Relaxed surfaces of ZnZr4Hf3Sc8N16 (R3m)

Miller indices refer to the conventional cell with roughly a = 6.4 Å, c = 31.3 Å. A slab's termination, or an adsorbate's site, needn't be the most stable one. Unless it was free, the lattice is the bulk crystal's, which may come from another functional.

A (10-14) slab (9 Hf, 48 N, 24 Sc, 3 Zn and 12 Zr atoms), relaxed in r2SCAN with the first 32 atoms held:
96
Lattice="6.3925 0 0 0 12.7749 0 0 0 26.3542" pbc="T T F"
Hf 3.196 0.016 12.041
Sc 0 3.182 12.044
Zn 3.196 3.19 12.039
Sc 0 6.387 12.037
N 1.594 7.967 12.046
N 4.798 7.967 12.046
Zr 3.196 9.563 12.049
N 1.614 11.187 12.018
N 4.779 11.187 12.018
N 1.598 1.54 12.076
N 4.795 1.54 12.076
N 1.581 4.786 12.052
N 4.812 4.786 12.052
Zr 3.196 6.343 12.054
Sc 0 9.563 12.051
Sc 0 12.747 12.056
N 0 0.028 14.3
N 3.196 0.026 14.279
Hf 1.609 1.604 14.284
Hf 4.783 1.604 14.284
N 3.196 3.14 14.336
N 0 3.154 14.325
Sc 1.599 4.782 14.304
Sc 4.794 4.782 14.304
N 3.196 6.35 14.324
N 0 6.368 14.287
Zr 1.589 7.952 14.327
Zr 4.804 7.952 14.327
N 0 9.575 14.301
N 3.196 9.57 14.31
Sc 1.597 11.161 14.308
Sc 4.796 11.161 14.308
N 1.582 4.773 7.526
N 4.811 4.773 7.526
N 1.557 7.989 7.515
N 4.836 7.989 7.515
Sc 3.196 0.006 7.578
N 1.618 1.607 7.551
N 4.775 1.607 7.551
Zr 0 3.101 7.613
Sc 3.196 3.15 7.575
Zr 0 6.385 7.606
Sc 3.196 6.373 7.6
Hf 0 9.606 7.616
Sc 3.196 9.558 7.592
N 1.606 11.104 7.589
N 4.787 11.104 7.589
Zn 0 0.083 7.674
N 0 3.141 9.749
N 3.196 3.167 9.733
N 0 6.375 9.735
N 3.196 6.385 9.749
N 0 9.603 9.713
Sc 1.604 1.578 9.816
Sc 4.789 1.578 9.816
Zr 1.62 4.758 9.821
Zr 4.773 4.758 9.821
Sc 1.616 7.964 9.806
Sc 4.776 7.964 9.806
N 3.196 9.602 9.765
Hf 1.596 11.194 9.775
Hf 4.797 11.194 9.775
N 0 12.725 9.846
N 3.196 12.742 9.768
Sc 3.196 0.002 16.543
Hf 0 3.165 16.535
Sc 3.196 6.401 16.53
N 1.594 1.612 16.569
N 4.798 1.612 16.569
Sc 3.196 3.144 16.551
N 1.598 4.741 16.622
N 4.794 4.741 16.622
Zn 0 6.403 16.571
N 1.615 7.973 16.594
N 4.777 7.973 16.594
Zr 0 9.547 16.551
Sc 3.196 9.584 16.554
N 1.616 11.162 16.6
N 4.777 11.162 16.6
Zr 0 12.762 16.565
Hf 1.598 4.801 18.689
Hf 4.795 4.801 18.689
Sc 1.594 7.965 18.738
Sc 4.798 7.965 18.738
Zr 1.6 11.166 18.741
Zr 4.792 11.166 18.741
Sc 1.604 1.577 18.759
Sc 4.788 1.577 18.759
N 0 3.237 18.775
N 3.196 3.251 18.824
N 3.196 6.315 18.794
N 0 9.556 18.843
N 3.196 9.567 18.833
N 3.196 12.766 18.836
N 0 0.005 18.872
N 0 6.314 18.884

A (10-14) slab (9 Hf, 48 N, 24 Sc, 3 Zn and 12 Zr atoms), relaxed in r2SCAN with the first 32 atoms held:
96
Lattice="6.3925 0 0 0 12.7749 0 0 0 26.3529" pbc="T T F"
N 0 0.028 12.04
N 3.196 0.026 12.018
Hf 1.609 1.604 12.024
Hf 4.783 1.604 12.024
Sc 1.599 4.782 12.044
Sc 4.794 4.782 12.044
N 0 6.368 12.027
N 0 9.575 12.041
Sc 1.597 11.161 12.048
Sc 4.796 11.161 12.048
N 3.196 3.14 12.076
N 0 3.154 12.065
N 3.196 6.35 12.064
Zr 1.589 7.952 12.067
Zr 4.804 7.952 12.067
N 3.196 9.57 12.05
N 1.582 1.611 14.277
N 4.81 1.611 14.277
Hf 0 3.215 14.299
Sc 3.196 3.171 14.314
N 1.598 4.739 14.334
N 4.794 4.739 14.334
Zn 0 6.389 14.297
Sc 3.196 6.381 14.302
N 1.615 7.984 14.31
N 4.777 7.984 14.31
Zr 0 9.542 14.312
Sc 3.196 9.585 14.295
N 1.602 11.166 14.304
N 4.791 11.166 14.304
Zr 0 12.762 14.307
Sc 3.196 12.762 14.309
N 3.196 3.178 7.472
N 0 6.346 7.52
N 3.196 6.359 7.518
N 0 9.63 7.514
N 3.196 9.623 7.492
N 0 12.715 7.53
Sc 1.599 1.603 7.63
Sc 4.793 1.603 7.63
N 0 3.174 7.561
Zr 1.6 4.756 7.643
Zr 4.793 4.756 7.643
Sc 1.595 7.963 7.585
Sc 4.798 7.963 7.585
Hf 1.588 11.164 7.634
Hf 4.805 11.164 7.634
N 3.196 12.722 7.571
N 1.581 4.781 9.746
N 4.811 4.781 9.746
N 1.604 11.188 9.729
N 4.789 11.188 9.729
Hf 3.196 0.02 9.808
N 1.599 1.556 9.79
N 4.793 1.556 9.79
Sc 0 3.168 9.819
Zn 3.196 3.195 9.773
Sc 0 6.408 9.797
Zr 3.196 6.39 9.814
N 1.579 7.963 9.751
N 4.813 7.963 9.751
Sc 0 9.54 9.818
Zr 3.196 9.541 9.802
Sc 0 12.755 9.811
Sc 1.587 1.578 16.547
Sc 4.805 1.578 16.547
Hf 1.572 4.801 16.528
Hf 4.82 4.801 16.528
Sc 1.589 7.992 16.536
Sc 4.803 7.992 16.536
N 3.196 9.562 16.512
N 0 -0.001 16.592
N 0 3.218 16.569
N 3.196 3.219 16.611
N 0 6.338 16.62
N 3.196 6.365 16.628
N 0 9.539 16.625
Zr 1.597 11.142 16.576
Zr 4.796 11.142 16.576
N 3.196 12.773 16.623
Sc 0 3.178 18.742
Zr 3.196 3.171 18.738
Hf 3.196 6.459 18.725
Zn 3.196 9.479 18.68
Sc 0 0.007 18.764
N 1.618 1.606 18.835
N 4.774 1.606 18.835
N 1.626 4.797 18.781
N 4.767 4.797 18.781
Sc 0 6.406 18.777
N 1.599 7.906 18.808
N 4.793 7.906 18.808
Sc 0 9.57 18.784
N 1.574 11.211 18.807
N 4.818 11.211 18.807
Zr 3.196 12.71 18.757
